Relaxed structures from a DFT study of S substituting for Si at the coincidence interface of tetragonal MoSi2(110) with β-Si3N4(0001)

They can include metastable forms and reference structures, such as a clean host or a free molecule. Learned potentials proposed many of the starting structures, and made any amorphous part.

A periodic cell (Mo18N32SSi59), relaxed in r2SCAN with the first 23 atoms held:
110
Lattice="6.7653 3.9183 0 -6.7868 3.9183 0 -1.0811 -1.0037 25.6823" pbc="T T T"
Si 0.941 5.972 0.062
Si -1.413 4.756 0.24
Mo -3.772 3.502 0.374
Si 0.759 0.897 0.512
Mo 5.305 3.437 0.501
Si 3.086 4.744 0.546
Mo 0.748 3.453 0.586
N -0.237 2.461 22.421
N 4.633 2.502 22.407
N -4.623 2.764 22.398
Si 1.504 2.248 22.485
Si 3.913 4.116 22.478
Si 1.093 5.274 22.542
N 2.167 3.876 22.606
N -2.298 1.153 23.783
N 2.047 1.276 23.806
Si -4.085 3.576 23.821
Si -1.153 2.476 23.9
N -2.33 3.887 23.904
Si -1.728 5.633 23.895
N 0.05 5.395 23.954
Si -2.576 1.001 25.525
Si 1.743 1.267 25.553
Si -0.358 0.157 2.647
Si -4.857 2.789 2.645
Si -2.618 4.082 2.562
Mo -2.605 1.485 2.731
Mo 1.917 1.461 2.724
Si -0.357 2.772 2.701
Si 4.177 2.761 2.655
Si 1.916 4.079 2.696
Mo -0.349 5.388 2.707
Si 0.824 0.803 4.907
Si -1.455 2.107 4.947
Si 3.066 2.104 4.924
Mo -3.708 3.417 4.944
Mo 5.321 3.412 4.949
Si -1.448 4.726 4.898
Si 3.07 4.728 4.913
Si 0.787 6.021 4.915
Mo 0.803 3.415 4.961
Si -0.306 0.123 7.206
Mo -2.551 1.424 7.186
Mo 1.968 1.449 7.17
Si -4.813 2.745 7.177
Si -0.281 2.758 7.195
Si 4.214 2.75 7.171
Si -2.567 4.048 7.195
Si 1.942 4.05 7.222
Mo -0.308 5.37 7.189
Si 0.876 0.775 9.385
Si -1.397 2.107 9.408
Mo -3.646 3.38 9.376
Mo 0.843 3.398 9.443
Si 3.1 2.07 9.46
Mo 5.401 3.404 9.477
Si -1.385 4.709 9.471
Si 3.095 4.693 9.475
Si 0.847 5.986 9.521
Mo 1.942 1.326 11.545
S -0.311 0.107 11.635
Mo -2.49 1.312 11.555
Si -2.54 3.979 11.587
Mo -0.359 5.446 11.721
Si 1.961 3.986 11.86
Si 4.074 2.537 11.994
Si -0.447 2.858 12.224
Si -4.461 2.808 12.278
N 4.622 2.576 13.763
N 2.119 3.896 13.816
Si 3.939 4.263 13.836
Si 1.486 2.161 13.86
N -0.238 2.478 13.939
Si 0.935 5.259 13.935
N -4.815 2.732 13.993
N -2.431 3.893 15.122
Si -1.754 5.523 15.194
N -2.367 1.078 15.332
N 1.943 1.377 15.339
Si -1.337 2.507 15.261
Si -4.179 3.671 15.274
N -0.019 5.28 15.365
Si 1.406 2.272 16.728
N -0.356 2.458 16.719
N 4.595 2.465 16.678
N -4.68 2.84 16.731
N 2.113 3.899 16.682
Si 3.878 4.087 16.721
Si 1.053 5.318 16.748
Si -1.344 2.457 18.15
Si -4.16 3.702 18.146
N -2.397 3.888 18.121
Si -1.685 5.511 18.124
N -2.366 1.007 18.16
N 1.898 1.402 18.162
N 0.08 5.334 18.189
Si 1.427 2.264 19.601
N -0.337 2.441 19.581
N 4.64 2.456 19.574
N -4.654 2.844 19.581
N 2.141 3.886 19.622
Si 3.906 4.073 19.598
Si 1.087 5.314 19.623
N -2.343 1.018 21.018
N 1.945 1.389 21.021
Si -1.304 2.453 21.03
Si -4.124 3.686 21.004
Si -1.651 5.508 21.014
N -2.362 3.882 21.063
N 0.107 5.314 21.071

A periodic cell (Mo18N32SSi59), relaxed in r2SCAN with the first 23 atoms held:
110
Lattice="6.7653 3.9183 0 -6.7868 3.9183 0 -1.0811 -1.0037 25.6823" pbc="T T T"
Si 0.941 5.972 0.062
Si -1.413 4.756 0.24
Mo -3.772 3.502 0.374
Si 0.759 0.897 0.512
Mo 5.305 3.437 0.501
Si 3.086 4.744 0.546
Mo 0.748 3.453 0.586
N -0.237 2.461 22.421
N 4.633 2.502 22.407
N -4.623 2.764 22.398
Si 1.504 2.248 22.485
Si 3.913 4.116 22.478
Si 1.093 5.274 22.542
N 2.167 3.876 22.606
N -2.298 1.153 23.783
N 2.047 1.276 23.806
Si -4.085 3.576 23.821
Si -1.153 2.476 23.9
N -2.33 3.887 23.904
Si -1.728 5.633 23.895
N 0.05 5.395 23.954
Si -2.576 1.001 25.525
Si 1.743 1.267 25.553
Si -2.625 4.088 2.569
Si -0.366 0.163 2.652
Mo -2.614 1.49 2.738
Mo 1.91 1.467 2.732
Si -4.864 2.795 2.653
Si -0.364 2.778 2.707
Si 4.17 2.768 2.661
Si 1.908 4.085 2.702
Mo -0.357 5.393 2.715
Si 0.81 0.813 4.914
Si 3.053 2.113 4.939
Si -1.46 4.738 4.915
Si 3.055 4.741 4.925
Si 0.775 6.031 4.926
Si -1.47 2.12 4.958
Mo -3.722 3.428 4.957
Mo 0.79 3.423 4.971
Mo 5.307 3.424 4.957
Si -0.322 0.14 7.211
Mo -2.578 1.453 7.202
Mo 1.944 1.456 7.193
Si -4.839 2.758 7.204
Si -0.302 2.774 7.214
Si 4.209 2.772 7.188
Si -2.59 4.061 7.216
Si 1.922 4.066 7.236
Mo -0.321 5.38 7.193
Si 0.835 0.796 9.44
Si -1.412 2.091 9.446
Si 3.083 2.118 9.425
Mo 5.34 3.399 9.441
Si -1.401 4.717 9.449
Mo -3.65 3.425 9.45
Mo 0.816 3.424 9.461
Si 3.068 4.726 9.488
Si 0.794 6.012 9.597
Mo 1.994 1.39 11.541
Si -0.289 0.159 11.61
Mo -2.578 1.444 11.578
S -2.713 3.943 11.712
Mo -0.424 5.38 11.78
Si 4.156 2.739 11.855
Si 1.942 4.016 11.865
Si -0.312 2.571 12.169
Si -4.956 2.837 12.181
N 4.7 2.563 13.701
N 2.164 3.893 13.834
Si 3.993 4.246 13.817
Si 1.531 2.175 13.868
N -0.198 2.485 13.943
N -4.825 2.73 13.948
Si 0.955 5.218 13.955
N -2.414 3.881 15.109
Si -1.309 2.507 15.249
Si -4.163 3.651 15.239
Si -1.733 5.508 15.168
N -2.33 1.065 15.315
N 1.975 1.366 15.33
N -0.003 5.26 15.373
Si 1.426 2.26 16.723
N -0.335 2.451 16.713
N 4.612 2.455 16.656
N -4.661 2.828 16.71
N 2.134 3.889 16.678
Si 3.9 4.078 16.707
Si 1.07 5.308 16.751
N -2.351 0.999 18.149
Si -1.328 2.45 18.142
Si -4.145 3.692 18.132
N -2.383 3.88 18.11
Si -1.673 5.505 18.111
N 1.911 1.392 18.157
N 0.092 5.33 18.186
Si 1.437 2.258 19.597
N -0.328 2.435 19.577
N 4.648 2.451 19.564
N -4.643 2.839 19.573
N 2.149 3.881 19.617
Si 3.914 4.069 19.59
Si 1.096 5.31 19.622
N -2.339 1.015 21.013
N 1.949 1.387 21.02
Si -1.299 2.45 21.026
Si -4.12 3.683 21.001
Si -1.649 5.508 21.011
N -2.357 3.88 21.058
N 0.112 5.314 21.068

A periodic cell (Mo18N32SSi59), relaxed in r2SCAN with the first 23 atoms held:
110
Lattice="6.7653 3.9183 0 -6.7868 3.9183 0 -1.0811 -1.0037 25.6823" pbc="T T T"
Si 0.941 5.972 0.062
Si -1.413 4.756 0.24
Mo -3.772 3.502 0.374
Si 0.759 0.897 0.512
Mo 5.305 3.437 0.501
Si 3.086 4.744 0.546
Mo 0.748 3.453 0.586
N -0.237 2.461 22.421
N 4.633 2.502 22.407
N -4.623 2.764 22.398
Si 1.504 2.248 22.485
Si 3.913 4.116 22.478
Si 1.093 5.274 22.542
N 2.167 3.876 22.606
N -2.298 1.153 23.783
N 2.047 1.276 23.806
Si -4.085 3.576 23.821
Si -1.153 2.476 23.9
N -2.33 3.887 23.904
Si -1.728 5.633 23.895
N 0.05 5.395 23.954
Si -2.576 1.001 25.525
Si 1.743 1.267 25.553
Si -2.622 4.093 2.541
Si -0.363 0.168 2.629
Si -4.865 2.799 2.619
Si 4.167 2.768 2.632
Mo -2.61 1.497 2.701
Mo 1.915 1.471 2.696
Si -0.368 2.778 2.675
Si 1.913 4.09 2.676
Mo -0.356 5.399 2.669
Si 0.807 0.82 4.863
Si -1.469 2.123 4.897
Si 3.05 2.121 4.887
Mo -3.722 3.435 4.896
Mo 0.791 3.428 4.91
Mo 5.308 3.428 4.902
Si -1.463 4.739 4.851
Si 3.058 4.745 4.875
Si 0.775 6.035 4.87
Mo -2.57 1.468 7.116
Mo 1.941 1.464 7.121
Si -4.827 2.777 7.108
Si -0.327 2.762 7.107
Si 4.206 2.774 7.109
Si 1.927 4.071 7.148
Mo -0.323 5.377 7.116
Si -0.318 0.151 7.155
Si -2.589 4.072 7.153
Si 3.122 2.095 9.335
Mo 0.85 3.436 9.329
Mo 5.35 3.421 9.329
Si 3.097 4.732 9.347
Si 0.816 6.062 9.342
Si 0.834 0.814 9.405
Si -1.456 2.101 9.445
Mo -3.688 3.423 9.362
Si -1.418 4.721 9.41
S 1.868 3.973 11.403
Si -0.478 0.135 11.547
Mo 1.936 1.575 11.504
Mo -0.134 5.319 11.526
Mo -2.712 1.316 11.591
Si -2.543 3.958 11.557
Si -0.554 2.567 12.272
Si -5.109 3.204 12.315
Si -2.338 6.282 12.31
Si 1.491 2.26 13.919
N -4.755 2.724 13.933
Si 0.924 5.213 13.924
N -0.261 2.467 13.987
N 4.463 2.596 14.036
Si 3.792 4.206 13.985
N 2.073 3.914 14.11
N -2.421 3.902 15.181
N 1.911 1.351 15.35
Si -1.346 2.506 15.317
Si -4.164 3.672 15.285
Si -1.754 5.532 15.32
N -2.392 1.104 15.396
N -0.013 5.328 15.383
N -4.667 2.826 16.735
Si 1.411 2.257 16.758
N -0.349 2.462 16.755
N 4.593 2.47 16.779
N 2.114 3.884 16.795
Si 3.873 4.091 16.786
Si 1.055 5.309 16.769
N -2.359 1.017 18.206
N 1.898 1.38 18.183
Si -1.335 2.46 18.182
Si -4.152 3.688 18.157
N -2.39 3.885 18.157
N 0.084 5.331 18.215
Si -1.677 5.509 18.184
Si 1.436 2.257 19.615
N -0.325 2.443 19.603
N 4.643 2.456 19.616
N -4.646 2.83 19.592
Si 3.909 4.071 19.628
Si 1.096 5.302 19.639
N 2.149 3.877 19.66
N -2.339 1.023 21.034
N 1.949 1.381 21.032
Si -1.301 2.453 21.04
Si -4.119 3.682 21.008
Si -1.646 5.501 21.034
N -2.358 3.879 21.078
N 0.109 5.309 21.082

A periodic cell (Mo18N32SSi59), relaxed in r2SCAN with the first 23 atoms held:
110
Lattice="6.7653 3.9183 0 -6.7868 3.9183 0 -1.0811 -1.0037 25.6823" pbc="T T T"
Si 0.941 5.972 0.062
Si -1.413 4.756 0.24
Mo -3.772 3.502 0.374
Si 0.759 0.897 0.512
Mo 5.305 3.437 0.501
Si 3.086 4.744 0.546
Mo 0.748 3.453 0.586
N -0.237 2.461 22.421
N 4.633 2.502 22.407
N -4.623 2.764 22.398
Si 1.504 2.248 22.485
Si 3.913 4.116 22.478
Si 1.093 5.274 22.542
N 2.167 3.876 22.606
N -2.298 1.153 23.783
N 2.047 1.276 23.806
Si -4.085 3.576 23.821
Si -1.153 2.476 23.9
N -2.33 3.887 23.904
Si -1.728 5.633 23.895
N 0.05 5.395 23.954
Si -2.576 1.001 25.525
Si 1.743 1.267 25.553
Si -2.615 4.084 2.547
Si -0.358 0.157 2.637
Si -4.858 2.789 2.626
Si 4.175 2.76 2.639
Mo -2.604 1.486 2.72
Mo 1.919 1.463 2.713
Si -0.358 2.769 2.686
Si 1.918 4.08 2.685
Mo -0.349 5.389 2.694
Si 0.824 0.806 4.881
Si -1.452 2.109 4.926
Si 3.068 2.104 4.907
Mo -3.7 3.422 4.913
Mo 0.801 3.415 4.942
Mo 5.323 3.41 4.931
Si -1.447 4.725 4.876
Si 3.073 4.728 4.891
Si 0.784 6.018 4.884
Mo 1.962 1.439 7.149
Si -4.793 2.756 7.07
Si -0.304 0.145 7.168
Mo -2.556 1.432 7.157
Si 4.23 2.747 7.154
Si -0.291 2.759 7.181
Si -2.573 4.043 7.174
Si 1.963 4.034 7.17
Mo -0.282 5.373 7.177
Mo -3.7 3.371 9.337
Mo 0.84 3.439 9.348
Si 0.833 0.847 9.418
Si -1.433 2.071 9.439
Si 3.1 2.085 9.402
Mo 5.414 3.362 9.358
Si -1.495 4.649 9.438
S 0.809 5.958 9.441
Si 3.15 4.641 9.465
Mo 1.973 1.411 11.529
Mo -0.185 5.352 11.523
Si -0.387 0.18 11.597
Mo -2.612 1.385 11.599
Si -2.589 3.953 11.58
Si 2.013 3.875 11.893
Si 4.364 2.391 12.238
Si -0.438 2.722 12.2
Si -5.031 3.055 12.313
N 2.043 3.905 13.843
Si 1.46 2.159 13.875
N -0.268 2.486 13.949
Si 3.845 4.257 13.926
Si 0.837 5.249 13.902
N 4.438 2.619 13.989
N -4.798 2.695 13.986
N -2.45 3.91 15.155
N 1.895 1.35 15.344
Si -1.357 2.526 15.28
Si -4.189 3.661 15.286
Si -1.799 5.545 15.285
N -2.411 1.119 15.377
N -0.054 5.314 15.376
Si 1.386 2.265 16.736
N -0.372 2.467 16.732
N -4.691 2.833 16.74
N 2.092 3.895 16.691
Si 1.031 5.319 16.75
N 4.571 2.479 16.756
Si 3.855 4.1 16.758
N -2.408 3.892 18.141
N -2.381 1.019 18.187
N 1.882 1.397 18.167
Si -1.355 2.464 18.165
Si -4.171 3.7 18.154
N 0.071 5.332 18.202
Si -1.693 5.514 18.166
Si 1.422 2.263 19.605
N -0.341 2.444 19.589
N 4.636 2.46 19.604
N -4.661 2.841 19.588
N 2.137 3.883 19.631
Si 3.9 4.074 19.616
Si 1.085 5.31 19.629
N -2.346 1.023 21.027
N 1.943 1.388 21.023
Si -1.306 2.455 21.037
Si -4.126 3.686 21.007
Si -1.651 5.505 21.028
N -2.364 3.881 21.07
N 0.106 5.311 21.077

A periodic cell (Mo18N32SSi59), relaxed in r2SCAN with the first 23 atoms held:
110
Lattice="6.7653 3.9183 0 -6.7868 3.9183 0 -1.0811 -1.0037 25.6823" pbc="T T T"
Si 0.941 5.972 0.062
Si -1.413 4.756 0.24
Mo -3.772 3.502 0.374
Si 0.759 0.897 0.512
Mo 5.305 3.437 0.501
Si 3.086 4.744 0.546
Mo 0.748 3.453 0.586
N -0.237 2.461 22.421
N 4.633 2.502 22.407
N -4.623 2.764 22.398
Si 1.504 2.248 22.485
Si 3.913 4.116 22.478
Si 1.093 5.274 22.542
N 2.167 3.876 22.606
N -2.298 1.153 23.783
N 2.047 1.276 23.806
Si -4.085 3.576 23.821
Si -1.153 2.476 23.9
N -2.33 3.887 23.904
Si -1.728 5.633 23.895
N 0.05 5.395 23.954
Si -2.576 1.001 25.525
Si 1.743 1.267 25.553
Si -0.361 0.161 2.634
Si -4.863 2.791 2.629
Si 4.17 2.763 2.638
Si -2.622 4.086 2.551
Mo -2.611 1.492 2.722
Mo 1.914 1.464 2.717
Si -0.365 2.775 2.685
Si 1.912 4.083 2.686
Mo -0.354 5.39 2.695
Si 0.813 0.81 4.888
Si -1.463 2.114 4.928
Si 3.052 2.108 4.903
Mo -3.72 3.428 4.927
Mo 0.796 3.413 4.946
Mo 5.317 3.423 4.921
Si -1.456 4.731 4.871
Si 3.063 4.736 4.893
Si 0.78 6.026 4.891
Si -4.825 2.763 7.146
Si 4.226 2.769 7.083
Si -0.325 0.132 7.184
Mo -2.573 1.446 7.159
Mo 1.974 1.457 7.187
Si -0.296 2.754 7.181
Si -2.564 4.042 7.16
Si 1.93 4.077 7.174
Mo -0.319 5.367 7.151
Mo -3.677 3.458 9.348
Si 0.745 0.722 9.429
Si -1.45 2.074 9.44
S 3.045 2.077 9.42
Mo 0.868 3.365 9.352
Mo 5.311 3.378 9.355
Si -1.359 4.651 9.432
Si 0.818 5.999 9.428
Si 3.051 4.787 9.468
Mo 1.968 1.438 11.487
Si -0.433 0.139 11.585
Mo -2.634 1.392 11.606
Si -2.532 3.971 11.586
Mo -0.213 5.353 11.578
Si 1.959 3.911 11.9
Si 4.351 2.418 12.249
Si -0.429 2.673 12.192
Si -5.068 3.084 12.293
Si 1.475 2.149 13.866
N -0.255 2.467 13.944
N 2.056 3.897 13.851
Si 3.852 4.256 13.931
Si 0.863 5.251 13.908
N 4.444 2.617 13.998
N -4.769 2.699 13.961
N -2.43 3.907 15.152
N 1.91 1.344 15.337
Si -1.341 2.52 15.277
Si -4.169 3.657 15.277
Si -1.781 5.543 15.286
N -2.401 1.118 15.378
N -0.034 5.318 15.377
Si 1.4 2.26 16.732
N -0.358 2.463 16.729
N -4.675 2.829 16.733
N 2.106 3.891 16.692
N 4.586 2.475 16.756
Si 3.868 4.096 16.759
Si 1.046 5.316 16.753
N -2.396 3.889 18.138
N -2.37 1.016 18.186
N 1.893 1.393 18.164
Si -1.343 2.461 18.163
Si -4.159 3.697 18.151
N 0.082 5.33 18.201
Si -1.682 5.512 18.167
Si 1.429 2.26 19.604
N -0.334 2.442 19.588
N 4.643 2.458 19.603
N -4.652 2.84 19.585
N 2.145 3.881 19.629
Si 3.908 4.073 19.615
Si 1.092 5.309 19.63
N -2.343 1.022 21.026
N 1.946 1.387 21.023
Si -1.302 2.454 21.035
Si -4.122 3.685 21.007
Si -1.648 5.504 21.029
N -2.36 3.881 21.069
N 0.11 5.31 21.076

A periodic cell (Mo18N32SSi59), relaxed in r2SCAN with the first 23 atoms held:
110
Lattice="6.7653 3.9183 0 -6.7868 3.9183 0 -1.0811 -1.0037 25.6823" pbc="T T T"
Si 0.941 5.972 0.062
Si -1.413 4.756 0.24
Mo -3.772 3.502 0.374
Si 0.759 0.897 0.512
Mo 5.305 3.437 0.501
Si 3.086 4.744 0.546
Mo 0.748 3.453 0.586
N -0.237 2.461 22.421
N 4.633 2.502 22.407
N -4.623 2.764 22.398
Si 1.504 2.248 22.485
Si 3.913 4.116 22.478
Si 1.093 5.274 22.542
N 2.167 3.876 22.606
N -2.298 1.153 23.783
N 2.047 1.276 23.806
Si -4.085 3.576 23.821
Si -1.153 2.476 23.9
N -2.33 3.887 23.904
Si -1.728 5.633 23.895
N 0.05 5.395 23.954
Si -2.576 1.001 25.525
Si 1.743 1.267 25.553
Si -0.367 0.157 2.646
Si -4.867 2.79 2.641
Si 4.169 2.759 2.647
Si -2.625 4.081 2.562
Mo -2.615 1.485 2.736
Mo 1.91 1.459 2.728
Si -0.366 2.771 2.692
Si 1.909 4.08 2.69
Mo -0.359 5.389 2.711
Si 0.81 0.802 4.899
Si -1.474 2.106 4.939
Si 3.053 2.104 4.925
Si -1.46 4.728 4.895
Si 3.054 4.729 4.91
Si 0.773 6.02 4.913
Mo -3.721 3.413 4.951
Mo 0.794 3.416 4.952
Mo 5.302 3.418 4.952
Si -0.29 2.765 7.131
Si -0.307 0.109 7.186
Mo -2.551 1.443 7.223
Mo 1.942 1.44 7.175
Si -4.83 2.74 7.182
Si 4.205 2.761 7.181
Si 1.916 4.045 7.218
Si -2.591 4.071 7.184
Mo -0.327 5.362 7.184
Si 0.884 0.716 9.424
S -1.48 2.048 9.439
Si 3.075 2.075 9.428
Mo -3.633 3.366 9.374
Mo 0.775 3.375 9.395
Mo 5.341 3.425 9.411
Si 2.962 4.641 9.478
Si -1.43 4.761 9.487
Si 0.795 5.981 9.553
Mo -2.561 1.371 11.506
Mo 1.959 1.408 11.534
Si -0.221 0.111 11.626
Si -2.58 3.991 11.644
Mo -0.338 5.38 11.742
Si 1.958 3.988 11.879
Si 4.167 2.589 11.96
Si -4.68 2.877 12.248
Si -0.406 2.609 12.251
N 4.694 2.601 13.745
N 2.168 3.899 13.848
Si 3.982 4.29 13.813
Si 1.533 2.179 13.879
N -0.194 2.492 13.985
N -4.807 2.738 13.997
Si 0.975 5.239 13.963
N -2.408 3.903 15.12
Si -1.725 5.532 15.19
N -2.339 1.091 15.325
N 1.98 1.379 15.348
Si -1.31 2.522 15.281
Si -4.156 3.668 15.274
N 0.004 5.273 15.378
Si 1.429 2.274 16.736
N -0.333 2.464 16.736
N 4.618 2.474 16.672
N -4.658 2.84 16.734
N 2.135 3.902 16.69
Si 3.899 4.095 16.713
Si 1.073 5.32 16.759
N -2.382 3.892 18.121
Si -1.671 5.517 18.122
N -2.352 1.011 18.159
N 1.914 1.404 18.168
Si -1.328 2.46 18.158
Si -4.144 3.704 18.15
N 0.093 5.339 18.193
Si 1.437 2.267 19.605
N -0.327 2.442 19.588
N 4.648 2.459 19.572
N -4.644 2.845 19.583
N 2.149 3.889 19.625
Si 3.914 4.076 19.595
Si 1.096 5.316 19.628
N -2.34 1.019 21.018
N 1.951 1.39 21.024
Si -1.301 2.453 21.032
Si -4.119 3.687 21.007
Si -1.648 5.51 21.014
N -2.358 3.884 21.063
N 0.111 5.316 21.072

A periodic cell (Mo18N32SSi59), relaxed in r2SCAN with the first 23 atoms held:
110
Lattice="6.7653 3.9183 0 -6.7868 3.9183 0 -1.0811 -1.0037 25.6823" pbc="T T T"
Si 0.941 5.972 0.062
Si -1.413 4.756 0.24
Mo -3.772 3.502 0.374
Si 0.759 0.897 0.512
Mo 5.305 3.437 0.501
Si 3.086 4.744 0.546
Mo 0.748 3.453 0.586
N -0.237 2.461 22.421
N 4.633 2.502 22.407
N -4.623 2.764 22.398
Si 1.504 2.248 22.485
Si 3.913 4.116 22.478
Si 1.093 5.274 22.542
N 2.167 3.876 22.606
N -2.298 1.153 23.783
N 2.047 1.276 23.806
Si -4.085 3.576 23.821
Si -1.153 2.476 23.9
N -2.33 3.887 23.904
Si -1.728 5.633 23.895
N 0.05 5.395 23.954
Si -2.576 1.001 25.525
Si 1.743 1.267 25.553
Si -0.379 0.177 2.64
Si -4.88 2.806 2.634
Si 4.153 2.779 2.643
Si -2.638 4.099 2.559
Mo -2.628 1.503 2.724
Mo 1.897 1.479 2.715
Si -0.382 2.79 2.689
Si 1.895 4.1 2.691
Mo -0.371 5.405 2.697
Si 0.784 0.836 4.88
Si -1.495 2.144 4.93
Si 3.028 2.136 4.912
Mo -3.747 3.449 4.933
Mo 0.763 3.448 4.944
Mo 5.281 3.445 4.93
Si -1.486 4.761 4.886
Si 3.031 4.763 4.9
Si 0.749 6.051 4.905
Si -0.35 0.178 7.144
Mo 1.895 1.489 7.143
Mo -2.602 1.477 7.171
Si -4.871 2.792 7.172
Si -0.345 2.803 7.181
Si 4.179 2.801 7.152
Si -2.624 4.09 7.178
Si 1.878 4.094 7.188
Mo -0.36 5.413 7.176
Si 3.015 2.119 9.308
Si 0.803 0.827 9.411
Si -1.465 2.134 9.44
Mo -3.719 3.45 9.374
Mo 5.277 3.414 9.423
Mo 0.778 3.462 9.427
Si 2.981 4.802 9.395
Si -1.454 4.726 9.472
Si 0.741 6.047 9.546
S 4.071 2.813 11.42
Mo -2.597 1.343 11.515
Mo 1.964 1.47 11.498
Si -0.222 0.243 11.612
Si -2.623 3.94 11.685
Si 1.768 4.171 11.847
Mo -0.607 5.569 11.852
Si -0.472 2.624 12.218
Si -4.706 2.958 12.254
N 2.194 3.871 13.761
Si 4.112 4.089 13.803
Si 1.526 2.165 13.851
N -0.207 2.497 13.948
N -1.85 6.462 13.86
N -4.827 2.743 13.99
Si 1.004 5.223 13.999
N -2.393 3.866 15.156
N -2.318 1.023 15.301
N 1.98 1.366 15.326
Si -1.313 2.472 15.271
Si -4.14 3.657 15.279
Si -1.651 5.488 15.25
N 0.069 5.176 15.422
Si 1.444 2.246 16.73
N -0.319 2.423 16.724
N -4.637 2.818 16.738
N 2.178 3.861 16.697
Si 3.942 4.049 16.713
N -2.127 6.349 16.716
Si 1.124 5.276 16.789
N -2.358 3.865 18.141
N -2.331 0.986 18.156
N 1.931 1.379 18.167
Si -1.308 2.433 18.153
Si -4.121 3.682 18.155
N 0.124 5.304 18.211
Si -1.641 5.486 18.151
Si 1.453 2.249 19.602
N -0.311 2.424 19.587
N 4.668 2.443 19.585
N -4.627 2.829 19.59
N 2.168 3.87 19.631
Si 3.932 4.059 19.596
Si 1.118 5.298 19.642
N -2.332 1.012 21.017
N 1.959 1.382 21.028
Si -1.292 2.445 21.028
Si -4.109 3.681 21.01
Si -1.639 5.501 21.024
N -2.348 3.876 21.07
N 0.119 5.306 21.077

A slab (Mo18N32SSi59), relaxed in r2SCAN with the first 23 atoms held:
110
Lattice="6.7653 3.9183 0 -6.7868 3.9183 0 0 0 36.77" pbc="T T F"
N -0.237 2.461 15.292
N -4.623 2.764 15.269
Si 3.913 4.116 15.349
N -2.154 6.42 15.278
Si 1.504 2.248 15.356
Si 1.093 5.274 15.412
N 2.167 3.876 15.477
N 2.047 1.276 16.677
Si -4.085 3.576 16.692
N 4.467 5.071 16.654
Si -1.153 2.476 16.771
N -2.33 3.887 16.775
N 0.05 5.395 16.824
Si -1.728 5.633 16.766
Si 1.743 1.267 18.424
Si 4.189 4.919 18.395
Si -0.14 4.968 18.615
Si -2.494 3.752 18.793
Mo 1.912 6.416 18.927
Mo -0.333 2.449 19.139
Si 2.005 3.74 19.099
Si 6.443 3.812 19.066
Mo -2.563 6.351 19.054
N 2.169 3.866 6.499
N -0.301 2.464 6.699
N -4.591 2.794 6.7
N -2.161 6.348 6.704
Si 1.283 2.416 6.936
Si 3.869 3.822 6.936
Si 1.354 5.358 6.942
Si -1.312 2.446 8.046
Si -4.104 3.681 8.045
Si -1.639 5.479 8.048
N 1.976 1.415 8.138
N -2.352 3.869 8.073
N 4.382 4.924 8.138
N 0.143 5.257 8.146
N 2.169 3.866 9.544
Si 1.424 2.24 9.604
N -0.336 2.397 9.563
N -4.632 2.861 9.564
Si 3.951 4.034 9.604
Si 1.13 5.324 9.615
N -2.082 6.351 9.566
N 1.94 1.386 11.025
Si -1.308 2.441 11.002
Si -4.11 3.687 10.998
N -2.352 3.87 11.018
N 4.432 4.909 11.022
N 0.136 5.307 11.041
Si -1.632 5.486 11.004
N -0.31 2.425 12.444
N -4.625 2.833 12.44
N -2.109 6.363 12.444
Si 1.453 2.251 12.467
N 2.172 3.87 12.489
Si 3.937 4.058 12.466
Si 1.123 5.301 12.49
N 1.958 1.383 13.893
Si -1.289 2.448 13.892
Si -4.109 3.679 13.872
N -2.347 3.876 13.938
N 4.435 4.931 13.885
N 0.124 5.307 13.933
Si -1.637 5.502 13.889
Si -3.729 3.093 21.125
Si 5.296 3.087 21.207
Si -3.719 5.694 21.208
Si 0.797 5.721 21.2
Mo 0.806 0.471 21.294
Si -1.467 1.787 21.252
Si 0.803 3.094 21.255
Mo -1.463 4.4 21.278
Mo 3.046 4.415 21.298
Si 1.935 1.134 23.494
Mo -0.328 2.439 23.533
Mo 4.187 2.443 23.529
Si -2.578 3.754 23.454
Si 1.94 3.758 23.471
Si 6.457 3.752 23.468
Si -0.345 5.047 23.478
Si 4.177 5.053 23.51
Mo 1.925 6.362 23.52
Si -3.717 3.092 25.746
Si 0.803 5.71 25.747
Mo 0.812 0.484 25.769
Si -1.446 1.795 25.76
Si 3.072 1.792 25.764
Si 0.8 3.097 25.759
Si 5.308 3.086 25.755
Mo -1.462 4.406 25.769
Mo 3.06 4.395 25.773
Si 1.906 1.116 28.035
Mo -0.325 2.446 28.005
Si -2.576 3.757 28.044
Si 1.945 3.752 28.048
Si 6.46 3.755 27.98
Si -0.331 5.05 28.033
Si 4.183 5.058 28.035
Mo 1.927 6.357 28
Mo 4.21 2.45 28.056
Mo 0.705 0.42 30.167
Si 2.912 1.699 30.241
Mo 3.115 4.358 30.164
Mo -1.471 4.47 30.165
Si -1.455 1.924 30.319
Si -3.768 3.057 30.292
Si 0.743 3.068 30.295
Si 0.913 5.636 30.313
S 5.198 3.024 30.479
